Relaxed structures from a DFT study of interstitial Ni at the As core of the 90° Shockley partial in GaAs (F-43m)

They can include metastable forms and reference structures, such as a clean host or a free molecule. Learned potentials proposed many of the starting structures, and made any amorphous part.

The defect in the dipole's cell (As288Ga288Ni, charge -1, net moment 1 μB), relaxed in r2SCAN:
577
Lattice="19.6274 -19.6999 0.0151 21.968 19.6999 -0.0305 0 0 16.0337" pbc="T T T"
As 20.444 -16.826 0.026
Ga 22.731 -15.996 0.02
As 15.685 -13.536 0.017
As 22.63 -13.538 0.012
Ga 18.005 -12.712 0.017
As 10.981 -10.259 0.021
As 17.97 -10.251 0.011
Ga 20.289 -9.435 0.007
As 20.32 -6.976 0.006
Ga 22.637 -6.154 0.001
Ga 29.51 -6.198 0.014
Ga 8.596 -6.116 0.019
Ga 15.7 -6.14 0.002
As 36.237 -3.799 0
As 8.504 -3.66 0.021
As 22.752 -3.694 -0.002
As 29.572 -3.743 0.006
Ga 3.816 -2.868 0.025
Ga 18.182 -2.867 -0.001
As 18.524 -0.423 -0.001
As 35.468 2.812 0.018
As 21.132 2.872 -0.007
Ga 30.59 3.574 0.01
Ga 23.463 3.707 -0.012
Ga 37.771 3.704 0.006
Ga 16.638 3.756 -0.004
As 30.608 6.075 0.003
As 16.709 6.191 -0.001
As 23.579 6.162 -0.007
Ga 32.943 6.948 -0.006
Ga 19.003 6.996 -0.005
Ga 25.91 6.975 -0.004
As 19.022 9.441 0.001
As 25.947 9.436 -0.004
Ga 14.429 10.216 0.014
Ga 21.32 10.265 -0.005
Ga 28.273 10.262 0.006
As 21.283 12.717 -0.003
As 28.247 12.725 -0.005
Ga 16.693 13.465 -0.005
Ga 23.586 13.541 -0.006
As 23.481 15.995 -0.008
Ga 18.859 16.797 -0.005
As 3.475 -0.417 0.097
Ga 1.142 0.417 0.052
Ga 7.913 0.397 0.062
As 14.403 12.654 0.051
Ga 31.893 -3.025 0.207
Ga 13.885 0.62 0.269
As 32.494 -0.667 0.803
Ga 11.643 0.611 1.304
As 34.771 -0.635 1.823
Ga 12.177 -6.051 1.945
As 12.239 -3.568 1.854
As 28.773 -0.473 1.922
Ga 24.306 0.425 1.931
As 10.97 2.932 1.895
Ga 8.706 7.01 1.944
As 16.995 -16.821 2.031
Ga 19.296 -15.987 2.03
As 19.175 -13.534 2.018
As 26.049 -13.507 1.99
Ga 14.473 -12.75 2.02
Ga 21.479 -12.716 2.013
As 14.466 -10.265 2.012
As 21.441 -10.26 2.008
As 28.307 -10.26 1.986
Ga 30.616 -9.51 1.997
Ga 9.818 -9.392 2.027
Ga 16.8 -9.435 2.017
Ga 23.742 -9.434 2.006
As 30.608 -7.085 2.003
As 16.837 -6.966 2.02
As 23.767 -6.981 2.003
As 9.829 -6.899 2.017
Ga 19.172 -6.153 2.011
Ga 26.073 -6.174 1.996
As 5.029 -3.672 2.036
As 19.296 -3.692 2.015
As 26.162 -3.717 1.989
Ga 35.128 -3.056 2.033
Ga 21.631 -2.858 1.998
Ga 28.468 -2.932 1.999
Ga 14.68 -2.808 1.979
As 21.954 -0.41 1.984
Ga 17.493 0.414 2.029
Ga 39.292 0.425 2.006
As 4.246 2.87 2.008
As 17.711 2.872 2.001
As 24.632 2.871 1.977
Ga 34.163 3.558 2.006
Ga 20.013 3.702 2.001
Ga 27.011 3.665 1.981
Ga 6.497 3.752 1.965
Ga 13.211 3.822 1.966
As 27.089 6.135 1.99
As 34.104 6.065 1.994
As 13.271 6.24 1.997
As 20.125 6.158 2.001
Ga 29.443 6.931 2.016
Ga 15.574 6.99 2.004
Ga 22.434 6.988 1.999
As 15.58 9.424 2.017
As 22.471 9.445 2.002
As 29.465 9.423 2.003
Ga 17.87 10.244 2.009
Ga 24.786 10.27 2.001
As 17.832 12.689 2.014
As 24.762 12.73 2.001
Ga 20.117 13.524 2.004
Ga 27.08 13.568 2.004
As 20.009 15.975 2.001
Ga 22.289 16.814 1.995
As 21.978 19.272 2.006
Ga 32.898 -6.319 2.11
Ga 7.349 -2.793 2.07
As 15.206 -0.398 2.059
Ga 4.666 0.422 2.081
As 31.703 2.766 2.092
As 32.872 -3.899 2.225
As 7.046 -0.339 2.211
Ga 31.022 0.39 2.417
As 11.754 -0.361 3.633
Ga 11.191 -2.75 3.914
Ga 27.649 0.39 3.896
Ga 35.725 0.402 3.949
Ga 9.86 3.8 3.926
As 9.848 6.231 3.941
As 20.449 -16.827 4.031
Ga 22.738 -15.997 4.029
As 15.679 -13.545 4.021
As 22.622 -13.546 4.018
Ga 18.001 -12.721 4.02
Ga 24.912 -12.724 4.009
As 10.983 -10.264 4.025
As 17.971 -10.261 4.015
As 24.865 -10.278 4.007
Ga 27.16 -9.48 3.995
Ga 13.305 -9.389 4.007
Ga 20.29 -9.442 4.012
As 20.324 -6.984 4.009
As 27.155 -7.048 4
As 13.322 -6.899 3.984
Ga 29.465 -6.337 4.004
Ga 22.636 -6.155 4.003
Ga 15.678 -6.109 4.022
Ga 8.674 -6.003 4.028
As 29.455 -3.924 3.985
As 22.751 -3.7 3.996
As 15.772 -3.642 4.03
As 8.702 -3.496 4.035
Ga 3.787 -2.878 4.028
Ga 25.065 -2.876 3.988
Ga 18.153 -2.848 4.016
As 3.453 -0.423 4.029
As 25.34 -0.424 3.964
As 38.103 -0.432 3.952
Ga 1.135 0.417 4.018
Ga 14.051 0.398 4.046
Ga 20.857 0.422 4.019
As 28.151 2.821 4.006
As 35.423 2.849 4.003
As 14.281 2.872 3.955
As 21.15 2.873 3.998
As 7.578 2.996 3.994
Ga 16.574 3.689 3.998
Ga 23.484 3.702 3.986
Ga 37.758 3.694 3.991
As 16.678 6.144 4.009
As 23.596 6.164 3.995
Ga 32.946 6.941 4.005
Ga 12.138 7.016 4
Ga 18.977 6.967 4.004
Ga 25.929 6.983 3.994
As 12.13 9.44 4.005
As 19.007 9.419 4.011
As 25.971 9.454 3.998
Ga 14.442 10.189 4.035
Ga 21.306 10.253 4.006
Ga 28.304 10.295 4.001
As 21.27 12.707 4.009
As 28.309 12.781 3.999
Ga 16.69 13.481 4.032
Ga 23.572 13.532 4.002
As 23.459 15.985 4.001
Ga 18.854 16.814 4.002
As 36.239 -3.773 4.065
As 18.511 -0.404 4.074
Ga 30.575 3.616 4.091
As 30.597 6.101 4.052
As 14.427 12.612 4.077
Ga 31.673 -3.055 4.207
Ga 8.079 0.608 4.296
As 31.135 -0.649 4.684
Ga 10.314 0.601 5.332
As 28.852 -0.636 5.755
As 10.943 2.924 5.908
As 16.969 -16.826 6.029
Ga 19.278 -16 6.03
As 19.165 -13.543 6.027
As 26.046 -13.507 6.027
Ga 14.513 -12.704 6.025
Ga 21.471 -12.726 6.023
As 21.43 -10.27 6.019
As 28.308 -10.264 5.999
As 14.486 -10.234 6.008
Ga 30.61 -9.486 6.024
Ga 9.82 -9.394 6.028
Ga 16.817 -9.424 6.018
Ga 23.731 -9.447 6.009
As 30.6 -7.061 6.031
As 16.852 -6.964 6.01
As 23.749 -6.997 6.009
As 9.829 -6.902 6.03
Ga 19.185 -6.152 6.012
Ga 26.053 -6.208 6.005
Ga 12.175 -6.051 6.008
As 26.113 -3.762 5.998
As 5.004 -3.702 6.021
As 19.309 -3.697 6.006
As 12.227 -3.564 6.007
Ga 28.413 -3.039 5.97
Ga 21.644 -2.865 6.003
Ga 35.061 -2.919 6.04
Ga 7.309 -2.813 6.019
As 34.773 -0.457 5.984
As 21.975 -0.418 6.01
Ga 24.292 0.434 5.985
Ga 39.252 0.415 5.974
As 4.239 2.874 6.022
As 17.687 2.868 6.007
As 24.616 2.879 5.997
Ga 13.232 3.717 5.97
Ga 20.003 3.69 5.995
Ga 26.979 3.688 5.984
Ga 34.245 3.685 6.042
Ga 6.502 3.753 6.023
As 20.12 6.149 6.005
As 13.257 6.166 5.99
As 27.081 6.153 6.005
As 34.159 6.151 6.01
Ga 8.71 6.999 5.962
Ga 15.554 6.965 6.018
Ga 22.432 6.977 5.998
Ga 29.425 6.972 6.034
As 15.573 9.405 6.042
As 22.468 9.435 6.005
As 29.458 9.45 6.015
Ga 17.865 10.231 6.018
Ga 24.783 10.257 6.001
As 17.834 12.676 6.029
As 24.753 12.715 6.002
Ga 20.113 13.533 6.012
Ga 27.068 13.545 5.996
As 20.007 15.989 6.012
Ga 22.289 16.825 6.005
As 21.982 19.284 5.989
Ga 32.896 -6.289 6.081
As 32.855 -3.865 6.147
Ga 14.636 -2.779 6.057
As 6.758 -0.403 6.099
Ga 4.479 0.411 6.065
Ga 17.316 0.422 6.07
As 31.907 2.835 6.101
As 14.924 -0.329 6.197
Ga 32.491 0.442 6.362
As 10.204 -0.388 7.639
Ga 10.815 -2.775 7.915
As 25.479 -0.428 7.927
Ga 27.873 0.389 7.888
Ga 9.875 3.773 7.928
As 20.436 -16.828 8.038
Ga 22.725 -16.001 8.034
As 15.689 -13.531 8.033
As 22.624 -13.544 8.028
Ga 18.006 -12.71 8.033
Ga 24.904 -12.686 8.018
As 10.983 -10.252 8.037
As 17.972 -10.249 8.028
As 24.871 -10.246 8.016
Ga 27.173 -9.451 8.002
Ga 13.317 -9.414 8.016
Ga 20.29 -9.435 8.024
As 20.321 -6.976 8.022
As 27.181 -7.011 8.012
As 13.354 -6.941 7.991
Ga 22.637 -6.155 8.016
Ga 29.482 -6.233 8.027
Ga 8.597 -6.116 8.035
Ga 15.703 -6.138 8.018
As 29.513 -3.796 8.009
As 36.205 -3.758 8.036
As 8.506 -3.66 8.038
As 15.828 -3.682 8.011
As 22.752 -3.695 8.012
Ga 3.814 -2.867 8.038
Ga 18.186 -2.867 8.015
Ga 25.072 -2.87 8.001
As 18.526 -0.423 8.013
As 38.204 -0.429 8.001
Ga 20.846 0.421 7.995
Ga 35.876 0.363 8.016
As 28.17 2.835 7.973
As 35.46 2.827 8.025
As 7.634 2.878 8.003
As 21.127 2.871 8.002
As 14.358 3.003 8.007
Ga 23.453 3.706 7.99
Ga 37.763 3.706 8.013
Ga 16.639 3.755 8.014
As 30.605 6.098 8.027
As 9.843 6.207 7.962
As 16.71 6.189 8.021
As 23.579 6.161 8.006
Ga 12.139 6.987 7.992
Ga 19.003 6.995 8.012
Ga 25.91 6.977 8.005
Ga 32.948 6.956 8.016
As 12.133 9.417 8.003
As 19.023 9.44 8.021
As 25.947 9.437 8.009
Ga 14.426 10.224 8.043
Ga 21.32 10.267 8.011
Ga 28.272 10.264 8.017
As 21.282 12.72 8.014
As 28.248 12.727 8.01
Ga 16.674 13.5 8.021
Ga 23.584 13.543 8.008
As 23.479 15.997 8.006
Ga 18.835 16.812 8.013
As 3.46 -0.417 8.104
Ga 1.12 0.413 8.054
Ga 7.914 0.397 8.079
Ga 30.574 3.601 8.056
As 14.394 12.664 8.087
Ga 31.798 -3.016 8.167
Ga 13.885 0.621 8.287
As 32.305 -0.665 8.51
Ga 11.644 0.611 9.322
As 12.24 -3.568 9.871
As 34.677 -0.509 9.941
Ga 24.314 0.418 9.944
As 10.971 2.933 9.914
As 16.988 -16.821 10.042
Ga 19.287 -15.99 10.042
As 19.174 -13.536 10.035
As 26.05 -13.506 10.007
Ga 14.496 -12.723 10.039
Ga 21.477 -12.719 10.03
As 21.437 -10.264 10.026
As 28.309 -10.254 10.004
As 14.478 -10.246 10.029
Ga 30.618 -9.494 10.018
Ga 9.821 -9.39 10.044
Ga 16.81 -9.423 10.034
Ga 23.737 -9.44 10.024
As 30.606 -7.067 10.023
As 16.842 -6.957 10.037
As 23.757 -6.99 10.021
As 9.83 -6.898 10.035
Ga 26.06 -6.188 10.015
Ga 19.177 -6.149 10.029
Ga 12.179 -6.049 9.962
As 5.029 -3.671 10.05
As 19.301 -3.689 10.032
As 26.135 -3.736 10.01
Ga 28.437 -2.969 10.009
Ga 21.637 -2.859 10.016
Ga 35.1 -2.906 10.048
Ga 14.681 -2.808 9.996
As 28.723 -0.525 9.959
As 21.959 -0.411 9.998
Ga 17.495 0.412 10.045
Ga 39.284 0.421 10.015
As 4.243 2.871 10.023
As 17.712 2.87 10.018
As 24.601 2.868 9.984
Ga 34.222 3.611 10.031
Ga 20.013 3.7 10.015
Ga 26.959 3.669 9.976
Ga 6.496 3.754 9.981
Ga 13.212 3.823 9.985
As 27.082 6.139 10.002
As 34.137 6.103 10.01
As 13.271 6.242 10.016
As 20.126 6.155 10.016
Ga 8.707 7.015 9.962
Ga 15.573 6.994 10.024
Ga 22.434 6.988 10.013
Ga 29.431 6.954 10.023
As 15.579 9.43 10.039
As 22.472 9.445 10.016
As 29.462 9.438 10.02
Ga 17.868 10.252 10.023
Ga 24.787 10.272 10.014
As 17.828 12.698 10.025
As 24.762 12.732 10.015
Ga 20.114 13.531 10.017
Ga 27.08 13.569 10.019
As 20.004 15.981 10.011
Ga 22.284 16.816 10.007
As 21.974 19.273 10.014
Ga 32.881 -6.239 10.126
Ga 7.348 -2.792 10.085
As 15.207 -0.399 10.075
Ga 4.659 0.422 10.091
As 31.808 2.822 10.063
As 32.844 -3.803 10.211
As 7.041 -0.338 10.224
Ga 30.991 0.341 10.212
As 11.755 -0.361 11.65
Ga 11.191 -2.75 11.931
Ga 27.643 0.393 11.922
Ga 35.817 0.406 11.924
Ga 9.86 3.804 11.943
As 20.445 -16.825 12.046
Ga 22.735 -15.997 12.045
As 15.692 -13.537 12.039
As 22.623 -13.545 12.035
Ga 18.009 -12.714 12.038
Ga 24.914 -12.721 12.026
As 10.985 -10.26 12.045
As 17.976 -10.255 12.033
As 24.869 -10.274 12.025
Ga 27.164 -9.471 12.013
Ga 13.309 -9.385 12.026
Ga 20.293 -9.439 12.031
As 20.325 -6.982 12.028
As 27.161 -7.037 12.02
As 13.323 -6.896 12.003
Ga 29.47 -6.31 12.025
Ga 22.636 -6.155 12.024
Ga 15.68 -6.107 12.039
Ga 8.674 -6.002 12.046
As 29.457 -3.892 12.014
As 36.237 -3.752 12.042
As 22.75 -3.7 12.019
As 15.774 -3.641 12.047
Ga 3.787 -2.878 12.042
Ga 25.064 -2.878 12.014
Ga 18.155 -2.848 12.033
As 3.455 -0.422 12.042
As 25.334 -0.424 11.988
As 38.178 -0.425 12.011
Ga 1.138 0.419 12.027
Ga 20.859 0.42 12.035
As 28.079 2.836 11.998
As 14.284 2.871 11.972
As 21.144 2.872 12.015
As 35.455 2.853 12.03
As 7.577 2.998 12.01
Ga 16.577 3.687 12.015
Ga 23.474 3.703 12.004
Ga 30.447 3.722 11.956
Ga 37.769 3.703 12.013
As 16.68 6.142 12.024
As 9.849 6.236 11.958
As 23.593 6.164 12.011
Ga 32.977 6.946 12.022
Ga 12.139 7.024 12.018
Ga 18.979 6.966 12.018
Ga 25.924 6.988 12.007
As 19.01 9.418 12.021
As 12.131 9.45 12.023
As 25.969 9.458 12.013
Ga 14.436 10.219 12.047
Ga 21.308 10.253 12.02
Ga 28.3 10.3 12.022
As 21.272 12.707 12.02
As 28.307 12.784 12.017
Ga 16.688 13.505 12.034
Ga 23.572 13.533 12.017
As 23.459 15.986 12.012
Ga 18.861 16.822 12.018
As 8.701 -3.495 12.052
As 18.513 -0.405 12.09
Ga 14.052 0.397 12.062
Ni 31.371 1.594 12.09
As 30.602 6.148 12.07
As 14.417 12.65 12.081
Ga 31.659 -2.969 12.216
Ga 8.076 0.609 12.31
As 31.137 -0.571 12.942
Ga 10.312 0.601 13.346
As 28.807 -0.615 13.819
As 10.943 2.925 13.924
As 19.17 -13.539 14.046
As 26.048 -13.503 14.044
Ga 14.513 -12.708 14.04
Ga 21.475 -12.723 14.042
As 21.434 -10.267 14.037
As 28.312 -10.255 14.016
As 14.486 -10.238 14.026
Ga 30.613 -9.473 14.042
Ga 9.82 -9.394 14.049
Ga 16.816 -9.425 14.035
Ga 23.735 -9.444 14.027
As 16.851 -6.965 14.029
As 23.753 -6.995 14.029
As 30.608 -7.043 14.048
As 9.828 -6.902 14.048
Ga 19.183 -6.153 14.031
Ga 26.057 -6.204 14.026
Ga 12.174 -6.052 14.027
As 26.118 -3.76 14.027
As 5.002 -3.701 14.038
As 19.307 -3.697 14.025
As 12.226 -3.564 14.024
Ga 28.415 -3.022 14.008
Ga 21.641 -2.866 14.024
Ga 35.103 -2.936 14.042
Ga 7.307 -2.812 14.035
As 34.856 -0.482 13.975
As 21.968 -0.418 14.03
Ga 24.283 0.433 14.007
Ga 39.321 0.422 13.998
As 4.238 2.876 14.038
As 17.69 2.867 14.025
As 24.602 2.879 14.017
Ga 13.232 3.716 13.985
Ga 20.006 3.69 14.017
Ga 26.955 3.7 14.004
Ga 6.501 3.756 14.039
As 20.121 6.149 14.022
As 34.162 6.134 14.033
As 13.258 6.166 14.004
As 27.071 6.16 14.02
Ga 8.712 7.006 13.979
Ga 15.554 6.968 14.028
Ga 22.433 6.977 14.016
As 15.573 9.41 14.045
As 22.468 9.434 14.022
As 29.457 9.451 14.035
Ga 17.868 10.229 14.026
Ga 24.783 10.257 14.019
As 17.839 12.673 14.025
As 24.752 12.715 14.019
Ga 20.119 13.528 14.026
Ga 27.067 13.546 14.015
As 20.016 15.982 14.022
Ga 22.298 16.823 14.023
As 22.029 19.285 14.021
As 16.979 -16.825 14.055
Ga 19.283 -15.996 14.052
Ga 32.899 -6.253 14.093
Ga 14.636 -2.779 14.074
As 6.757 -0.402 14.115
Ga 4.478 0.413 14.081
Ga 17.317 0.422 14.086
As 31.98 2.706 14.141
Ga 34.265 3.662 14.051
Ga 29.414 6.973 14.066
As 32.866 -3.815 14.15
As 14.925 -0.329 14.214
Ga 32.647 0.374 14.601
As 10.202 -0.388 15.654
Ga 10.814 -2.775 15.932
Ga 27.848 0.409 15.909
Ga 9.874 3.772 15.943
Ga 24.911 -12.678 16.036
As 24.882 -10.235 16.033
Ga 13.314 -9.419 16.033
Ga 27.186 -9.435 16.021
As 27.204 -6.988 16.03
As 13.352 -6.945 16.009
As 15.825 -3.684 16.029
Ga 25.07 -2.866 16.023
As 25.466 -0.422 15.956
As 38.26 -0.438 16.018
Ga 20.842 0.423 16.015
Ga 35.956 0.367 15.955
As 28.171 2.847 15.974
As 7.633 2.878 16.019
As 14.358 3.002 16.022
As 9.843 6.206 15.977
Ga 12.14 6.983 16.006
As 12.135 9.414 16.015
